Relaxed structures from a DFT study of interstitial H in amorphous In2O3

They can include metastable forms and reference structures, such as a clean host or a free molecule. Learned potentials proposed many of the starting structures, and made any amorphous part.

A periodic cell (1 H, 72 In and 108 O atoms, charge -1), relaxed in HSE06:
181
Lattice="13.5936 0 0 0 13.5936 0 0 0 13.5936" pbc="T T T"
O 3.611 2.887 0.197
In 10.802 8.906 0.224
O 3.475 11.544 0.195
O 0.084 12.353 0.296
In 11.635 12.974 0.354
In 7.337 10.088 0.48
O 8.296 11.828 0.455
O 12.745 4.649 0.724
O 1.091 6.702 0.714
In 5.654 7.271 0.727
O 4.053 8.645 0.697
In 7.892 4.77 0.828
O 9.653 0.327 0.971
O 5.614 0.548 1.047
O 12.042 1.466 0.982
O 11.792 7.129 1.095
In 4.601 4.434 1.253
O 13.077 9.583 1.367
In 10.878 5.312 1.539
In 2.491 9.89 1.539
O 2.528 0.217 1.601
In 0.44 0.937 1.637
In 1.091 4.779 1.746
O 7.002 8.514 1.77
In 4.412 12.51 1.819
O 1.304 2.802 1.885
O 8.215 2.897 1.938
In 10.139 2.057 2.02
O 6.209 5.631 2.017
O 9.079 6.195 2.068
O 10.12 9.512 2.106
O 6.011 11.012 2.17
In 13.506 7.679 2.267
In 9.117 12.261 2.267
In 3.182 2.026 2.439
O 3.043 5.255 2.395
In 6.656 1.657 2.483
O 11.236 12.203 2.453
O 5.024 2.892 2.766
O 10.982 3.758 2.899
In 8.867 8.047 2.915
O 1.762 8.535 3.026
In 11.951 10.247 2.952
O 3.161 11.121 2.992
O 7.895 0.14 3.339
O 0.521 5.924 3.422
In 5.768 9.23 3.442
O 13.515 0.716 3.566
O 4.692 7.468 3.756
O 8.389 11.029 3.792
O 4.829 13.249 3.77
In 2.772 6.739 3.884
In 6.301 6.047 4.048
O 12.612 8.499 4.039
In 6.58 12.152 4.023
O 10.527 1.292 4.107
In 11.958 13.155 4.23
O 7.283 7.952 4.331
O 2.595 2.39 4.403
O 13.146 11.224 4.459
In 11.386 3.12 4.784
O 9.895 8.526 4.815
In 0.886 9.265 4.87
In 3.573 11.888 4.895
O 5.444 10.579 4.99
O 8.135 5.532 5.052
In 8.896 0.44 5.279
In 0.91 1.524 5.256
O 13.348 3.351 5.3
O 5.593 4.578 5.346
In 0.67 5.199 5.382
In 9.41 10.509 5.526
O 10.365 12.403 5.515
O 7.489 1.994 5.6
In 3.967 3.311 5.62
O 2.756 5.158 5.567
O 2.048 13.231 5.607
O 1.712 7.506 5.67
In 11.615 8.054 5.963
O 2.132 10.564 5.983
O 7.194 12.716 6.035
O 12.84 0.136 6.079
In 8.489 7.35 6.079
In 7.438 3.987 6.155
In 0.503 11.96 6.245
O 4.535 1.437 6.35
O 10.499 3.745 6.5
O 12.908 6.272 6.514
O 13.214 9.226 6.699
O 7.912 9.52 6.69
In 6.333 0.848 6.966
In 6.245 10.915 6.986
O 4.389 12.082 6.978
O 10.322 6.894 7.118
O 9.432 0.654 7.318
O 1.489 1.755 7.294
O 10.559 9.938 7.251
In 3.074 0.321 7.369
In 3.67 5.96 7.402
In 11.385 13.316 7.507
In 0.704 7.649 7.631
O 4.118 3.971 7.687
In 11.523 5.201 7.715
O 7.456 6.729 7.77
In 3.192 10.482 7.907
O 13.026 11.822 8.042
O 7.801 3.596 8.147
O 5.088 9.566 8.143
In 9.781 2.619 8.174
O 11.714 1.657 8.452
O 1.803 6.137 8.636
In 8.906 9.665 8.566
In 12.211 9.97 8.611
In 5.833 7.663 8.701
O 2.015 8.985 8.711
O 7.583 11.407 8.66
O 2.267 12.275 8.673
In 0.195 2.234 8.783
O 13.156 4.235 8.761
O 6.849 0.769 8.934
O 12.657 7.966 9.037
O 3.888 1.021 9.149
O 10.203 4.512 9.2
In 8.588 13.22 9.169
In 8.224 5.444 9.261
O 10.623 12.594 9.343
In 3.847 3.094 9.47
O 7.434 8.951 9.898
In 0.512 12.331 9.908
O 9.294 1.524 10.006
In 2.67 7.482 10.003
O 10.462 9.586 10.004
O 13.441 0.667 10.189
O 1.868 3.075 10.166
O 6.534 6.44 10.313
In 7.314 2.315 10.351
In 0.624 4.966 10.372
In 3.604 13.077 10.429
In 11.349 1.042 10.518
O 3.858 5.312 10.563
In 11.351 7.622 10.582
In 6.762 10.844 10.619
O 9.494 6.668 10.742
O 12.837 10.911 10.764
O 4.795 11.45 10.763
O 5.366 3.037 10.925
O 8.059 4.173 10.994
O 8.467 12.027 11.119
In 10.667 11.374 11.16
H 3.277 5.227 11.327
O 12.127 5.709 11.268
In 10.211 4.512 11.421
O 1.978 12.107 11.383
O 1.335 6.697 11.466
O 3.758 8.342 11.453
O 11.475 2.814 11.608
In 7.881 7.722 11.609
In 5.808 5.051 11.752
O 3.524 0.792 12.115
O 7.116 1.08 12.075
O 10.709 13.365 12.079
In 2.205 2.562 12.266
O 12.264 8.374 12.337
In 4.073 10.169 12.345
O 0.794 4.122 12.354
O 6.197 9.766 12.4
In 8.579 13.441 12.751
In 5.32 1.799 12.938
In 13.124 6.414 12.944
In 13.412 10.319 12.872
O 7.062 6.408 13.024
O 8.89 8.922 12.993
O 0.758 1.323 13.089
In 12.812 2.899 13.139
In 2.681 7.401 13.088
O 11.298 10.924 13.145
O 1.713 9.466 13.221
In 2.019 13.073 13.199
O 4.279 5.962 13.302
O 6.205 3.771 13.491
O 9.798 4.504 13.507

A periodic cell (72 In and 108 O atoms), relaxed in r2SCAN:
180
Lattice="13.5936 0 0 0 13.5936 0 0 0 13.5936" pbc="T T T"
O 3.603 2.8 0.246
In 10.678 8.929 0.208
O 3.397 11.516 0.233
O 0.076 12.366 0.254
In 11.618 12.984 0.36
In 7.072 10.193 0.493
O 8.307 11.776 0.454
O 12.66 4.735 0.658
O 1.089 6.783 0.709
In 5.622 7.242 0.748
In 7.877 4.747 0.803
O 9.635 0.309 0.969
O 12.02 1.478 0.96
O 3.92 8.447 0.981
O 5.57 0.543 1.108
O 11.791 7.252 1.134
In 4.661 4.368 1.215
In 1.083 4.752 1.486
O 13.521 9.689 1.499
O 2.493 0.184 1.6
In 0.408 0.873 1.615
In 10.853 5.391 1.559
In 2.357 9.868 1.554
O 6.948 8.54 1.768
O 1.178 2.786 1.866
In 4.32 12.489 1.869
In 10.096 2.079 1.976
O 8.146 2.883 1.972
O 6.218 5.592 2.014
O 9.051 6.299 2.033
O 3.022 5.142 2.201
O 10.253 9.565 2.15
O 5.921 10.999 2.189
In 13.536 7.671 2.323
In 9.159 12.178 2.265
In 3.108 2.043 2.35
O 11.282 12.197 2.432
In 6.606 1.615 2.6
O 4.962 2.884 2.906
O 10.935 3.786 2.882
In 8.859 8.169 2.921
In 12.123 10.27 2.96
O 3.107 11.048 3.056
O 1.846 8.406 3.187
O 7.899 0.059 3.33
O 0.496 5.855 3.277
In 5.649 9.163 3.434
O 13.49 0.681 3.547
In 2.823 6.578 3.676
O 8.38 10.906 3.761
O 4.829 13.209 3.82
O 4.713 7.346 3.861
In 6.411 6.028 4.035
In 6.581 12.081 4.007
O 10.471 1.267 4.073
O 12.75 8.507 4.127
In 11.939 13.146 4.248
O 2.553 2.252 4.338
O 7.298 7.968 4.35
O 13.117 11.275 4.516
In 11.225 3.106 4.779
O 9.945 8.505 4.836
In 1.092 9.128 5.021
O 5.429 10.522 5.003
In 3.581 11.844 4.965
O 2.568 4.97 5.147
O 8.216 5.503 5.079
In 0.855 1.481 5.24
In 0.457 5.074 5.168
In 8.867 0.41 5.271
In 4.07 3.225 5.31
O 13.194 3.246 5.325
O 5.635 4.571 5.305
O 7.432 1.958 5.549
In 9.439 10.484 5.52
O 10.34 12.392 5.524
O 2.055 13.207 5.641
O 2.04 7.419 6.047
In 11.672 8.089 6.014
O 7.214 12.654 6.025
O 12.838 0.126 6.099
In 8.528 7.339 6.102
O 2.197 10.532 6.114
In 7.458 3.951 6.165
O 4.55 1.44 6.291
In 0.52 11.916 6.277
O 10.402 3.771 6.519
O 12.952 6.28 6.465
O 13.328 9.241 6.745
O 7.966 9.478 6.753
In 6.307 0.772 6.965
In 3.031 5.786 7.019
In 6.263 10.852 6.97
O 4.46 12.056 7.08
O 10.355 6.926 7.197
In 3.044 0.436 7.348
O 9.406 0.656 7.324
O 1.449 1.831 7.256
O 10.632 9.954 7.256
O 3.965 4.057 7.437
In 11.372 13.296 7.508
In 11.545 5.203 7.707
O 7.417 6.665 7.765
In 0.741 7.726 7.821
O 5.107 9.333 8.015
In 3.291 10.522 8.131
O 13.057 11.853 8.089
In 9.778 2.605 8.204
O 7.753 3.539 8.182
O 11.71 1.637 8.476
In 8.972 9.782 8.607
O 1.745 6.082 8.661
In 12.222 10.038 8.684
O 7.538 11.407 8.667
O 2.269 12.387 8.675
In 0.189 2.263 8.788
O 13.137 4.261 8.797
In 6.145 7.846 8.905
O 2.215 8.902 8.885
O 6.789 0.724 8.956
O 3.844 1.238 9.104
O 12.659 8.019 9.064
O 10.213 4.502 9.208
In 8.572 13.229 9.184
In 8.241 5.393 9.264
O 10.584 12.496 9.307
In 3.834 3.393 9.388
In 0.553 12.361 9.943
O 9.284 1.514 10.038
O 7.533 9.044 10.034
In 2.896 7.237 10.076
O 10.483 9.582 10.057
O 13.481 0.696 10.233
O 1.849 3.165 10.174
O 4.08 5.468 10.155
In 7.258 2.328 10.329
O 4.628 11.357 10.29
In 3.66 13.199 10.31
O 6.659 6.497 10.369
In 11.365 1.051 10.542
In 0.604 4.97 10.466
In 11.361 7.61 10.582
In 6.683 10.94 10.646
O 9.543 6.627 10.801
O 12.85 10.948 10.791
O 5.308 3.084 10.907
O 8.076 4.152 11.006
O 8.451 12.045 11.123
In 10.649 11.381 11.201
O 12.168 5.713 11.276
In 10.22 4.488 11.445
O 2.116 12 11.372
O 1.336 6.719 11.473
O 3.881 8.346 11.499
O 11.546 2.841 11.59
In 5.66 5.105 11.693
In 7.966 7.667 11.692
O 7.059 1.021 12.023
O 3.553 0.76 12.084
In 3.699 10.348 12.075
O 10.704 13.359 12.074
In 2.251 2.558 12.222
O 12.221 8.428 12.357
O 5.895 10.181 12.422
O 0.894 4.143 12.534
In 8.539 13.431 12.778
In 13.43 10.322 12.879
O 0.79 1.303 13.046
In 5.334 1.763 12.96
O 7.042 6.376 13.044
In 13.109 6.523 12.954
O 8.756 9.013 13.034
In 2.724 7.396 13.084
O 1.776 9.483 13.072
In 12.841 2.904 13.171
O 4.294 5.911 13.239
O 11.313 10.906 13.195
In 2.034 13.077 13.175
O 6.202 3.729 13.456
O 9.798 4.467 13.542
